Relaxed structures: Pm-3n W(111) on P-3m1 Mg3Sb2(0001)

3 cells of W(111) on 7 of Mg3Sb2(0001), with [1-21] along [5-4-10]; the film is strained by −2.2% and −2.2% in the plane and +2.2% along its normal. The learned potential PET-MAD placed the film on the substrate, for up to three pairs of terminations. DFT then relaxed up to 6 Å on each side of the interface, with the rest of the substrate held and the rest of the film rigid, and the same atoms of each slab alone.

The interface (Mg84Sb56W96), relaxed in r2SCAN+rVV10:
236
Lattice="-2.2795 11.8448 0 -9.1181 -7.8965 0 0 0 53.76" pbc="T T F"
Mg -9.12 -2.626 7.359
Mg -4.561 -2.626 7.359
Mg -6.841 1.322 7.359
Mg -2.282 1.322 7.359
Mg -9.12 5.27 7.359
Mg -4.561 5.27 7.359
Mg -2.282 9.219 7.359
Sb -9.12 -5.259 8.071
Sb -6.84 -1.31 8.071
Sb -2.281 -1.31 8.071
Sb -9.12 2.638 8.071
Sb -4.561 2.638 8.071
Sb -6.84 6.586 8.071
Sb -2.281 6.586 8.071
Mg -6.831 -3.945 9.808
Mg -9.11 0.003 9.808
Mg -4.551 0.003 9.808
Mg -11.39 3.952 9.808
Mg -6.831 3.952 9.808
Mg -2.272 3.952 9.808
Mg -4.551 7.9 9.808
Sb -9.117 -2.633 11.396
Sb -4.558 -2.633 11.396
Sb -6.838 1.315 11.396
Sb -2.279 1.315 11.396
Sb -9.117 5.263 11.396
Sb -4.558 5.263 11.396
Sb -2.279 9.211 11.396
Mg -9.118 -5.264 12.402
Mg -6.839 -1.316 12.402
Mg -2.28 -1.316 12.402
Mg -9.118 2.632 12.402
Mg -4.559 2.632 12.402
Mg -6.839 6.58 12.402
Mg -2.28 6.58 12.402
Mg -9.118 -2.632 14.319
Mg -4.559 -2.632 14.319
Mg -6.839 1.316 14.319
Mg -2.28 1.316 14.319
Mg -9.118 5.264 14.319
Mg -4.559 5.264 14.319
Mg -2.28 9.213 14.319
Sb -9.118 -5.264 15.325
Sb -6.839 -1.316 15.325
Sb -2.28 -1.316 15.325
Sb -9.118 2.632 15.325
Sb -4.559 2.632 15.325
Sb -6.839 6.58 15.325
Sb -2.28 6.58 15.325
Mg -6.839 -3.948 16.962
Mg -9.118 0 16.962
Mg -4.559 0 16.962
Mg 0 0 16.962
Mg -6.839 3.948 16.962
Mg -2.28 3.948 16.962
Mg -4.559 7.897 16.962
Sb -9.118 -2.632 18.6
Sb -4.559 -2.632 18.6
Sb -6.839 1.316 18.6
Sb -2.28 1.316 18.6
Sb -9.118 5.264 18.6
Sb -4.559 5.264 18.6
Sb -2.28 9.213 18.6
Mg -9.118 -5.264 19.605
Mg -6.839 -1.316 19.605
Mg -2.28 -1.316 19.605
Mg -9.118 2.632 19.605
Mg -4.559 2.632 19.605
Mg -6.839 6.58 19.605
Mg -2.28 6.58 19.605
Mg -9.118 -2.632 21.523
Mg -4.559 -2.632 21.523
Mg -6.839 1.316 21.523
Mg -2.28 1.316 21.523
Mg -9.118 5.264 21.523
Mg -4.559 5.264 21.523
Mg -2.28 9.213 21.523
Sb -9.118 -5.264 22.528
Sb -6.839 -1.316 22.528
Sb -2.28 -1.316 22.528
Sb -9.118 2.632 22.528
Sb -4.559 2.632 22.528
Sb -6.839 6.58 22.528
Sb -2.28 6.58 22.528
Mg -6.839 -3.948 24.166
Mg -9.118 0 24.166
Mg -4.559 0 24.166
Mg 0 0 24.166
Mg -6.839 3.948 24.166
Mg -2.28 3.948 24.166
Mg -4.559 7.897 24.166
Sb -9.118 -2.632 25.803
Sb -4.559 -2.632 25.803
Sb -6.839 1.316 25.803
Sb -2.28 1.316 25.803
Sb -9.118 5.264 25.803
Sb -4.559 5.264 25.803
Sb -2.28 9.213 25.803
Mg -9.118 -5.264 26.808
Mg -6.839 -1.316 26.808
Mg -2.28 -1.316 26.808
Mg -9.118 2.632 26.808
Mg -4.559 2.632 26.808
Mg -6.839 6.58 26.808
Mg -2.28 6.58 26.808
Mg -9.118 -2.632 28.726
Mg -4.559 -2.632 28.726
Mg -6.839 1.316 28.726
Mg -2.28 1.316 28.726
Mg -9.118 5.264 28.726
Mg -4.559 5.264 28.726
Mg -2.28 9.213 28.726
Sb -2.329 -1.273 29.653
Sb -9.055 2.655 29.655
Sb -2.29 6.515 29.653
Sb -9.095 -5.265 29.807
Sb -6.85 -1.339 29.803
Sb -6.852 6.602 29.803
Sb -4.559 2.63 29.905
Mg -4.654 -0.009 31.225
Mg -2.23 3.87 31.224
Mg -6.777 4.046 31.244
Mg -9.088 -7.771 31.399
Mg -6.839 -3.953 31.359
Mg -9.01 -0.093 31.418
Mg -4.708 7.844 31.444
Sb -2.285 9.205 32.152
Sb -3.739 -1.594 33.36
Sb -8.617 4.017 33.372
Sb -1.328 5.451 33.366
Sb -6.74 0.619 33.589
Sb -1.765 1.773 33.608
Sb -5.206 5.504 33.577
Mg -7.795 -5.449 34.106
Mg -5.071 -4.033 34.105
Mg -7.661 -2.387 34.104
Mg -9.586 1.191 34.243
Mg -3.287 7.689 34.247
Mg -3.089 10.853 34.232
Mg -4.578 2.618 34.557
W -9.76 -4.058 35.645
W -5.476 -1.374 35.642
W -3.066 0.17 35.626
W -7.424 2.544 35.638
W -3.2 5.138 35.63
W -7.574 5.41 35.647
W -9.947 -1.204 35.795
W -9.957 3.826 35.794
W -5.182 9.199 35.794
W -7.637 -0.024 36.245
W -0.734 1.287 36.249
W -5.321 6.608 36.238
W -7.336 -5.546 37.01
W -5.208 -3.578 37.008
W -7.969 -2.723 37.007
W -5.069 0.986 37.03
W -2.887 3.005 37.029
W -5.717 3.884 37.025
W -9.706 1.652 37.099
W -2.834 7.569 37.103
W -3.417 10.506 37.094
W -3.817 -1.321 37.882
W -8.352 3.964 37.883
W -1.509 5.244 37.884
W -9.296 -4.975 38.53
W -6.497 -1.316 38.532
W -2.464 0.994 38.53
W -7.031 1.622 38.526
W -4.195 5.262 38.529
W -7.008 6.274 38.525
W -9.295 -0.329 38.582
W -11.034 3.956 38.583
W -4.76 8.198 38.576
W -6.836 -3.951 39.282
W -4.561 2.629 39.264
W -2.28 9.209 39.293
W -4.956 0.004 40.038
W -2.093 3.598 40.035
W -6.633 4.28 40.036
W -4.387 -2.972 40.053
W -8.911 -2.32 40.053
W -2.088 -0.985 40.052
W -8.922 2.295 40.054
W -9.499 5.278 40.055
W -2.67 6.57 40.054
W -7.597 -0.004 40.798
W -0.762 1.314 40.8
W -5.324 6.575 40.799
W -8.558 -4.289 41.539
W -6.271 -2.296 41.54
W -10.248 -0.009 41.54
W -3.41 1.307 41.54
W -6.279 2.292 41.539
W -10.83 2.968 41.54
W -3.992 4.285 41.54
W -7.969 6.571 41.54
W -3.999 8.872 41.539
W -3.801 -1.321 42.269
W -8.36 3.944 42.269
W -1.522 5.26 42.269
W -8.176 -6.275 43.021
W -8.182 -1.634 43.019
W -1.343 -0.318 43.019
W -5.897 0.306 43.021
W -8.721 1.319 43.02
W -1.882 2.635 43.02
W -5.902 4.946 43.019
W -3.617 6.886 43.021
W -6.441 7.899 43.02
W -6.842 -3.955 43.686
W -4.562 2.626 43.686
W -2.283 9.206 43.686
W -9.469 -3.904 44.537
W -5.481 -1.703 44.538
W -10.127 -0.993 44.532
W -3.289 0.323 44.532
W -7.19 2.677 44.537
W -10.04 3.561 44.538
W -3.202 4.877 44.538
W -7.848 5.588 44.532
W -4.91 9.257 44.537
W -7.6 -0.008 45.278
W -0.762 1.308 45.278
W -5.321 6.573 45.278
W -7.541 -5.449 45.912
W -5.206 -3.82 45.917
W -7.777 -2.603 45.911
W -5.261 1.131 45.912
W -9.765 1.444 45.917
W -2.926 2.76 45.917
W -5.497 3.978 45.911
W -2.982 7.712 45.912
W -3.218 10.558 45.911
W -3.805 -1.322 46.441
W -8.364 3.942 46.441
W -1.526 5.258 46.441

The strained slab of Pm-3n W(111) alone (W96), relaxed in r2SCAN+rVV10:
96
Lattice="-2.2795 11.8448 0 -9.1181 -7.8965 0 0 0 24" pbc="T T F"
W -9.8 -4.031 6.644
W -9.866 -1.217 6.637
W -3.028 0.1 6.637
W -7.52 2.55 6.644
W -7.587 5.364 6.637
W -5.241 9.13 6.644
W -5.442 -1.362 6.652
W -10.001 3.903 6.652
W -3.162 5.219 6.652
W -7.609 -0.004 7.21
W -0.771 1.312 7.21
W -5.33 6.576 7.21
W -7.348 -5.567 7.924
W -5.193 -3.587 7.926
W -7.985 -2.706 7.922
W -5.069 1.013 7.924
W -9.752 1.677 7.926
W -2.913 2.993 7.926
W -5.706 3.875 7.922
W -2.789 7.594 7.924
W -3.426 10.455 7.922
W -3.802 -1.32 8.792
W -8.361 3.944 8.792
W -1.522 5.26 8.792
W -9.287 -4.971 9.454
W -6.502 -1.331 9.459
W -9.304 -0.297 9.455
W -2.466 1.019 9.455
W -7.007 1.609 9.454
W -11.061 3.933 9.459
W -4.223 5.25 9.459
W -7.025 6.283 9.455
W -4.727 8.19 9.454
W -6.843 -3.951 10.201
W -4.563 2.63 10.201
W -2.283 9.21 10.201
W -4.374 -2.97 10.943
W -8.923 -2.307 10.945
W -2.084 -0.991 10.945
W -4.951 0 10.946
W -8.933 2.294 10.943
W -2.095 3.61 10.943
W -6.643 4.274 10.945
W -9.51 5.265 10.946
W -2.671 6.581 10.946
W -7.604 -0.003 11.699
W -0.765 1.313 11.699
W -5.324 6.577 11.699
W -8.561 -4.289 12.442
W -6.274 -2.296 12.442
W -10.251 -0.009 12.442
W -3.412 1.307 12.442
W -6.281 2.291 12.442
W -10.833 2.968 12.442
W -3.994 4.284 12.442
W -7.971 6.571 12.442
W -4.002 8.872 12.442
W -3.804 -1.321 13.171
W -8.363 3.943 13.171
W -1.524 5.259 13.171
W -8.179 -6.275 13.924
W -8.184 -1.634 13.921
W -1.346 -0.318 13.921
W -5.899 0.305 13.924
W -8.723 1.318 13.922
W -1.885 2.635 13.922
W -5.905 4.946 13.921
W -3.619 6.886 13.924
W -6.444 7.899 13.922
W -6.844 -3.955 14.589
W -4.565 2.625 14.589
W -2.285 9.206 14.589
W -9.472 -3.904 15.44
W -5.484 -1.704 15.441
W -10.13 -0.993 15.435
W -3.291 0.323 15.435
W -7.192 2.676 15.44
W -10.043 3.561 15.441
W -3.204 4.877 15.441
W -7.85 5.587 15.435
W -4.913 9.257 15.44
W -7.603 -0.008 16.181
W -0.764 1.308 16.181
W -5.323 6.573 16.181
W -7.543 -5.449 16.815
W -5.208 -3.82 16.819
W -7.779 -2.603 16.813
W -5.264 1.131 16.815
W -9.767 1.444 16.819
W -2.929 2.76 16.819
W -5.5 3.978 16.813
W -2.984 7.711 16.815
W -3.22 10.558 16.813
W -3.808 -1.322 17.344
W -8.367 3.942 17.344
W -1.528 5.258 17.344

The interface (Mg84Sb56W96), relaxed in r2SCAN+rVV10:
236
Lattice="-2.2795 11.8448 0 -9.1181 -7.8965 0 0 0 51.84" pbc="T T F"
Mg -9.12 -2.626 6.656
Mg -4.561 -2.626 6.656
Mg -6.841 1.322 6.656
Mg -2.282 1.322 6.656
Mg -9.12 5.27 6.656
Mg -4.561 5.27 6.656
Mg -2.282 9.219 6.656
Sb -9.12 -5.259 7.368
Sb -6.84 -1.31 7.368
Sb -2.281 -1.31 7.368
Sb -9.12 2.638 7.368
Sb -4.561 2.638 7.368
Sb -6.84 6.586 7.368
Sb -2.281 6.586 7.368
Mg -6.831 -3.945 9.104
Mg -9.11 0.003 9.104
Mg -4.551 0.003 9.104
Mg -11.39 3.952 9.104
Mg -6.831 3.952 9.104
Mg -2.272 3.952 9.104
Mg -4.551 7.9 9.104
Sb -9.117 -2.633 10.693
Sb -4.558 -2.633 10.693
Sb -6.838 1.315 10.693
Sb -2.279 1.315 10.693
Sb -9.117 5.263 10.693
Sb -4.558 5.263 10.693
Sb -2.279 9.211 10.693
Mg -9.118 -5.264 11.699
Mg -6.839 -1.316 11.699
Mg -2.28 -1.316 11.699
Mg -9.118 2.632 11.699
Mg -4.559 2.632 11.699
Mg -6.839 6.58 11.699
Mg -2.28 6.58 11.699
Mg -9.118 -2.632 13.616
Mg -4.559 -2.632 13.616
Mg -6.839 1.316 13.616
Mg -2.28 1.316 13.616
Mg -9.118 5.264 13.616
Mg -4.559 5.264 13.616
Mg -2.28 9.213 13.616
Sb -9.118 -5.264 14.622
Sb -6.839 -1.316 14.622
Sb -2.28 -1.316 14.622
Sb -9.118 2.632 14.622
Sb -4.559 2.632 14.622
Sb -6.839 6.58 14.622
Sb -2.28 6.58 14.622
Mg -6.839 -3.948 16.259
Mg -9.118 0 16.259
Mg -4.559 0 16.259
Mg 0 0 16.259
Mg -6.839 3.948 16.259
Mg -2.28 3.948 16.259
Mg -4.559 7.897 16.259
Sb -9.118 -2.632 17.897
Sb -4.559 -2.632 17.897
Sb -6.839 1.316 17.897
Sb -2.28 1.316 17.897
Sb -9.118 5.264 17.897
Sb -4.559 5.264 17.897
Sb -2.28 9.213 17.897
Mg -9.118 -5.264 18.902
Mg -6.839 -1.316 18.902
Mg -2.28 -1.316 18.902
Mg -9.118 2.632 18.902
Mg -4.559 2.632 18.902
Mg -6.839 6.58 18.902
Mg -2.28 6.58 18.902
Mg -9.118 -2.632 20.82
Mg -4.559 -2.632 20.82
Mg -6.839 1.316 20.82
Mg -2.28 1.316 20.82
Mg -9.118 5.264 20.82
Mg -4.559 5.264 20.82
Mg -2.28 9.213 20.82
Sb -9.118 -5.264 21.825
Sb -6.839 -1.316 21.825
Sb -2.28 -1.316 21.825
Sb -9.118 2.632 21.825
Sb -4.559 2.632 21.825
Sb -6.839 6.58 21.825
Sb -2.28 6.58 21.825
Mg -6.839 -3.948 23.462
Mg -9.118 0 23.462
Mg -4.559 0 23.462
Mg 0 0 23.462
Mg -6.839 3.948 23.462
Mg -2.28 3.948 23.462
Mg -4.559 7.897 23.462
Sb -9.118 -2.632 25.1
Sb -4.559 -2.632 25.1
Sb -6.839 1.316 25.1
Sb -2.28 1.316 25.1
Sb -9.118 5.264 25.1
Sb -4.559 5.264 25.1
Sb -2.28 9.213 25.1
Mg -9.118 -5.264 26.105
Mg -6.839 -1.316 26.105
Mg -2.28 -1.316 26.105
Mg -9.118 2.632 26.105
Mg -4.559 2.632 26.105
Mg -6.839 6.58 26.105
Mg -2.28 6.58 26.105
Mg -9.118 -2.632 28.023
Mg -4.559 -2.632 28.023
Mg -6.839 1.316 28.023
Mg -2.28 1.316 28.023
Mg -9.118 5.264 28.023
Mg -4.559 5.264 28.023
Mg -2.28 9.213 28.023
Sb -9.194 -5.233 28.916
Sb -9.107 2.551 28.915
Sb -6.774 6.631 28.915
Sb -2.29 -1.361 29.044
Sb -6.872 -1.286 29.048
Sb -4.516 2.646 29.048
Sb -2.279 6.58 29.454
Mg -7.06 -3.922 30.426
Mg -11.316 3.738 30.423
Mg -6.689 4.131 30.431
Mg -4.56 -0.001 30.512
Mg -9.011 0.239 30.932
Mg -2.128 3.743 30.933
Mg -4.814 7.868 30.929
Sb -9.114 5.256 31.322
Sb -5.093 -2.738 32.137
Sb -1.919 0.912 32.134
Sb -6.67 1.836 32.139
Sb -8.895 -3.25 32.643
Sb -5.178 5.386 32.64
Sb -1.871 9.702 32.638
Mg -2.269 6.579 32.892
Mg -3.113 -1.456 33.316
Mg -6.537 -0.51 33.333
Mg -4.02 1.971 33.328
Mg -8.593 -6.595 33.468
Mg -5.967 -5.055 33.468
Mg -8.23 3.747 33.476
W -8.676 1.05 34.202
W -1.593 3.018 34.203
W -5.699 7.767 34.2
W -8.893 -1.47 34.859
W -3.642 4.492 34.862
W -3.403 8.816 34.859
W -5.691 -2.321 34.996
W -1.978 0.169 34.998
W -6.001 2.157 34.999
W -10.511 3.02 35.147
W -6.474 5.181 35.144
W -8.083 -4.262 35.152
W -4.56 0 35.671
W -9.118 5.264 35.746
W -2.275 6.577 35.7
W -5.436 -4.277 36.441
W -3.14 -2.294 36.369
W -7.261 -0.079 36.367
W -0.416 1.38 36.435
W -3.28 2.372 36.373
W -7.831 2.896 36.435
W -10.07 1.004 36.536
W -0.935 4.273 36.527
W -4.952 6.569 36.523
W -7.548 -2.631 37.194
W -5.343 3.905 37.195
W -3.067 10.567 37.193
W -5.076 -1.645 37.932
W -9.668 -1.009 37.947
W -2.872 0.371 37.93
W -5.725 1.273 37.926
W -2.875 4.934 37.948
W -3.41 7.918 37.949
W -7.969 -5.261 37.977
W -9.696 3.628 37.98
W -7.408 5.579 37.97
W -8.344 1.3 38.69
W -1.541 2.631 38.688
W -6.068 7.917 38.685
W -6.436 -3.937 39.441
W -9.305 -2.976 39.448
W -2.463 -1.638 39.421
W -7.027 -0.999 39.415
W -0.211 0.342 39.442
W -4.191 2.636 39.418
W -7.033 3.595 39.444
W -4.767 5.596 39.442
W -1.891 9.226 39.444
W -4.559 -0.001 40.182
W -9.118 5.264 40.182
W -2.279 6.58 40.182
W -8.918 -4.933 40.944
W -4.944 -2.625 40.943
W -8.93 -0.337 40.943
W -2.091 0.979 40.943
W -6.638 1.647 40.944
W -9.502 2.64 40.943
W -2.664 3.956 40.943
W -6.65 6.243 40.943
W -4.359 8.228 40.944
W -7.597 -2.631 41.658
W -5.318 3.95 41.658
W -3.038 10.53 41.658
W -8.518 -6.938 42.402
W -6.305 -4.95 42.403
W -3.409 -1.275 42.404
W -6.239 -0.357 42.402
W -4.025 1.631 42.403
W -7.968 3.99 42.404
W -1.129 5.306 42.404
W -3.959 6.223 42.402
W -1.746 8.211 42.403
W -8.357 1.32 43.066
W -1.518 2.636 43.066
W -6.077 7.901 43.066
W -8.211 -4.207 43.912
W -5.918 -2.376 43.915
W -8.652 -1.301 43.917
W -1.813 0.015 43.917
W -5.932 2.374 43.912
W -10.477 2.889 43.915
W -3.639 4.205 43.915
W -6.372 5.279 43.917
W -3.652 8.954 43.912
W -4.559 0.001 44.671
W -9.118 5.266 44.671
W -2.279 6.582 44.671
W -9.396 -6.304 45.228
W -5.331 -4.495 45.222
W -3.497 -2.335 45.224
W -7.116 0.276 45.228
W -9.89 0.769 45.222
W -3.051 2.085 45.222
W -8.056 2.929 45.224
W -1.217 4.245 45.224
W -4.837 6.857 45.228

The strained slab of Pm-3n W(111) alone (W96), relaxed in r2SCAN+rVV10:
96
Lattice="-2.2795 11.8448 0 -9.1181 -7.8965 0 0 0 24" pbc="T T F"
W -8.357 1.308 6.618
W -1.518 2.624 6.618
W -6.077 7.888 6.618
W -7.972 -4.256 7.179
W -6.003 -2.128 7.192
W -8.835 -1.497 7.176
W -1.996 -0.181 7.176
W -5.692 2.325 7.179
W -10.562 3.136 7.192
W -3.723 4.453 7.192
W -6.555 5.083 7.176
W -3.413 8.905 7.178
W -4.564 0.005 7.793
W -9.123 5.27 7.792
W -2.284 6.586 7.792
W -5.505 -4.226 8.545
W -3.186 -2.321 8.54
W -7.262 -0.016 8.538
W -10.064 1.038 8.545
W -0.423 1.3 8.538
W -3.226 2.354 8.545
W -7.745 2.943 8.54
W -0.907 4.259 8.54
W -4.982 6.564 8.538
W -7.597 -2.627 9.392
W -5.317 3.953 9.392
W -3.038 10.533 9.392
W -7.985 -5.278 10.06
W -5.108 -1.632 10.061
W -9.705 -0.969 10.062
W -2.866 0.347 10.062
W -5.705 1.302 10.06
W -9.668 3.633 10.061
W -2.829 4.949 10.061
W -7.425 5.611 10.062
W -3.426 7.883 10.06
W -8.359 1.32 10.815
W -1.52 2.637 10.815
W -6.079 7.901 10.815
W -6.446 -3.944 11.556
W -9.31 -2.974 11.559
W -2.472 -1.657 11.559
W -7.039 -0.977 11.558
W -0.201 0.34 11.558
W -4.166 2.637 11.556
W -7.031 3.607 11.559
W -4.759 5.604 11.558
W -1.887 9.217 11.556
W -4.559 0 12.299
W -9.118 5.265 12.299
W -2.279 6.581 12.299
W -8.918 -4.932 13.061
W -4.944 -2.624 13.06
W -8.93 -0.336 13.06
W -2.092 0.98 13.06
W -6.638 1.649 13.061
W -9.503 2.641 13.06
W -2.664 3.957 13.06
W -6.651 6.244 13.06
W -4.359 8.229 13.061
W -7.598 -2.63 13.775
W -5.318 3.951 13.775
W -3.039 10.531 13.775
W -8.519 -6.936 14.519
W -6.305 -4.949 14.52
W -3.409 -1.273 14.521
W -6.239 -0.356 14.519
W -4.026 1.632 14.52
W -7.968 3.991 14.521
W -1.13 5.307 14.521
W -3.96 6.224 14.519
W -1.746 8.212 14.52
W -8.357 1.322 15.183
W -1.519 2.638 15.183
W -6.078 7.902 15.183
W -8.212 -4.206 16.029
W -5.919 -2.374 16.032
W -8.652 -1.3 16.034
W -1.813 0.016 16.034
W -5.932 2.375 16.029
W -10.478 2.89 16.032
W -3.639 4.206 16.032
W -6.372 5.28 16.034
W -3.653 8.955 16.029
W -4.559 0.002 16.788
W -9.118 5.267 16.788
W -2.28 6.583 16.788
W -9.396 -6.303 17.345
W -5.331 -4.494 17.339
W -3.497 -2.334 17.341
W -7.117 0.277 17.345
W -9.89 0.77 17.339
W -3.052 2.086 17.339
W -8.056 2.93 17.341
W -1.218 4.246 17.341
W -4.837 6.858 17.345
